Relaxed structures: P4/mmm TaRu(101) on P-3m1 Hf2N2S(0001)

4 cells of TaRu(101) on 5 of Hf2N2S(0001), with [010] along [1-100]; the film is strained by +1.7% and −1.8% in the plane and +0.0% along its normal. The learned potential PET-MAD placed the film on the substrate, for up to three pairs of terminations. DFT then relaxed up to 6 Å on each side of the interface, with the rest of the substrate held and the rest of the film rigid, and the same atoms of each slab alone.

The interface (40 Hf, 40 N, 24 Ru, 20 S and 24 Ta atoms), relaxed in r2SCAN+rVV10:
148
Lattice="0 6.1848 0 -8.927 -3.0924 0 0 0 50.4" pbc="T T F"
N -5.357 -1.029 6.518
N -7.142 2.063 6.518
N -3.571 2.063 6.518
N -0.001 2.063 6.518
N -1.786 5.155 6.518
Hf -7.142 -2.061 7.051
Hf -5.357 1.032 7.051
Hf -1.786 1.032 7.051
Hf -3.571 4.124 7.051
Hf -0.001 4.124 7.051
S -8.926 -3.09 8.946
S -7.14 0.003 8.946
S -3.57 0.003 8.946
S -5.355 3.095 8.946
S -1.784 3.095 8.946
Hf -5.357 -1.031 10.831
Hf -7.143 2.062 10.831
Hf -3.572 2.062 10.831
Hf -0.001 2.062 10.831
Hf -1.787 5.154 10.831
N -7.142 -2.062 11.28
N -5.356 1.031 11.28
N -1.785 1.031 11.28
N -3.571 4.123 11.28
N 0 4.123 11.28
N -5.356 -1.031 13.001
N -7.142 2.062 13.001
N -3.571 2.062 13.001
N 0 2.062 13.001
N -1.785 5.154 13.001
Hf -7.142 -2.062 13.445
Hf -5.356 1.031 13.445
Hf -1.785 1.031 13.445
Hf -3.571 4.123 13.445
Hf 0 4.123 13.445
S -7.142 0 15.337
S -3.571 0 15.337
S 0 0 15.337
S -5.356 3.092 15.337
S -1.785 3.092 15.337
Hf -5.356 -1.031 17.229
Hf -7.142 2.062 17.229
Hf -3.571 2.062 17.229
Hf 0 2.062 17.229
Hf -1.785 5.154 17.229
N -7.142 -2.062 17.674
N -5.356 1.031 17.674
N -1.785 1.031 17.674
N -3.571 4.123 17.674
N 0 4.123 17.674
N -5.356 -1.031 19.394
N -7.142 2.062 19.394
N -3.571 2.062 19.394
N 0 2.062 19.394
N -1.785 5.154 19.394
Hf -7.142 -2.062 19.839
Hf -5.356 1.031 19.839
Hf -1.785 1.031 19.839
Hf -3.571 4.123 19.839
Hf 0 4.123 19.839
S -7.142 0 21.731
S -3.571 0 21.731
S 0 0 21.731
S -5.356 3.092 21.731
S -1.785 3.092 21.731
Hf -5.356 -1.031 23.623
Hf -7.142 2.062 23.623
Hf -3.571 2.062 23.623
Hf 0 2.062 23.623
Hf -1.785 5.154 23.623
N -7.142 -2.062 24.068
N -5.356 1.031 24.068
N -1.785 1.031 24.068
N -3.571 4.123 24.068
N 0 4.123 24.068
N -5.358 -1.032 25.805
N -7.14 2.056 25.778
N -3.57 2.06 25.805
N -0.001 2.076 25.8
N -1.788 5.148 25.779
Hf -7.154 -2.074 26.237
Hf -5.354 1.034 26.221
Hf -1.773 1.018 26.237
Hf -3.572 4.126 26.221
Hf 0.001 4.14 26.22
S -7.111 0.046 28.13
S -3.502 -0.037 28.148
S -0.002 0.005 28.124
S -5.426 3.055 28.147
S -1.819 3.139 28.133
Hf -0.002 2.2 29.793
Hf -5.522 -1.083 29.893
Hf -3.41 2.01 29.895
Hf -7.017 2.056 30.246
Hf -1.911 5.146 30.242
N -5.09 0.877 30.46
N -8.924 1.074 30.499
N -3.84 3.971 30.462
N -7.354 -1.984 30.708
N -1.575 1.108 30.71
Ta 0 0.735 32.333
Ta -4.655 0.704 32.448
Ta -4.278 3.796 32.448
Ta -8.924 0.745 32.513
Ru -6.565 -1.081 32.674
Ru -2.365 2.009 32.667
Ru -6.717 2.205 32.879
Ru -2.205 5.295 32.871
Ru -0.006 2.16 34.723
Ta -2.213 3.723 34.845
Ru -4.475 -0.909 34.874
Ta -6.702 0.631 34.856
Ta -2.235 0.65 34.895
Ru -8.923 2.193 34.911
Ru -4.452 2.184 34.876
Ta -6.68 3.744 34.906
Ru -6.681 -0.907 37.008
Ru -6.658 2.178 37.014
Ru -2.181 2.183 36.993
Ru -2.217 5.269 36.994
Ta -8.868 -2.449 37.201
Ta -8.868 0.648 37.194
Ta -4.404 0.637 37.194
Ta -4.391 3.728 37.192
Ru -8.377 -0.909 39.414
Ru -3.913 -0.909 39.414
Ta -6.145 0.637 39.414
Ta -1.681 0.637 39.414
Ru -8.377 2.183 39.414
Ru -3.913 2.183 39.414
Ta -6.145 3.729 39.414
Ta -1.681 3.729 39.414
Ta -8.332 -2.455 41.689
Ru -6.095 -0.907 41.676
Ta -8.332 0.638 41.689
Ta -3.869 0.638 41.689
Ru -6.095 2.185 41.676
Ru -1.631 2.185 41.676
Ta -3.869 3.73 41.689
Ru -1.631 5.277 41.676
Ru -8.324 -0.907 43.734
Ru -3.86 -0.907 43.734
Ru -8.324 2.185 43.734
Ru -3.86 2.185 43.734
Ta -6.102 0.639 43.954
Ta -1.638 0.639 43.954
Ta -6.102 3.731 43.954
Ta -1.638 3.731 43.954

The strained slab of P4/mmm TaRu(101) alone (24 Ru and 24 Ta atoms), relaxed in r2SCAN+rVV10:
48
Lattice="0 6.1848 0 -8.927 -3.0924 0 0 0 25.6" pbc="T T F"
Ta -4.946 0.668 7.058
Ta -0.483 0.668 7.058
Ta -4.946 3.76 7.058
Ta -0.483 3.76 7.058
Ru -7.175 -0.886 7.303
Ru -2.711 -0.886 7.303
Ru -7.175 2.207 7.303
Ru -2.711 2.207 7.303
Ta -7.188 -2.432 9.341
Ru -4.959 -0.888 9.349
Ta -7.188 0.661 9.341
Ta -2.725 0.66 9.341
Ru -4.959 2.204 9.349
Ru -0.495 2.204 9.349
Ta -2.725 3.753 9.341
Ru -0.495 5.296 9.349
Ru -7.148 -0.891 11.491
Ru -2.684 -0.891 11.491
Ru -7.148 2.201 11.491
Ru -2.684 2.201 11.491
Ta -4.892 0.663 11.708
Ta -0.429 0.663 11.708
Ta -4.892 3.755 11.708
Ta -0.429 3.755 11.708
Ru -8.856 -0.899 13.918
Ru -4.393 -0.899 13.918
Ta -6.624 0.647 13.918
Ta -2.161 0.647 13.918
Ru -8.856 2.193 13.918
Ru -4.393 2.193 13.918
Ta -6.624 3.739 13.918
Ta -2.161 3.739 13.918
Ta -8.812 -2.445 16.193
Ru -6.574 -0.897 16.18
Ta -8.812 0.648 16.193
Ta -4.348 0.648 16.193
Ru -6.574 2.195 16.18
Ru -2.11 2.195 16.18
Ta -4.348 3.74 16.193
Ru -2.11 5.287 16.18
Ru -8.803 -0.897 18.238
Ru -4.34 -0.897 18.238
Ru -8.803 2.195 18.238
Ru -4.34 2.195 18.238
Ta -6.581 0.649 18.458
Ta -2.117 0.649 18.458
Ta -6.581 3.741 18.458
Ta -2.117 3.741 18.458
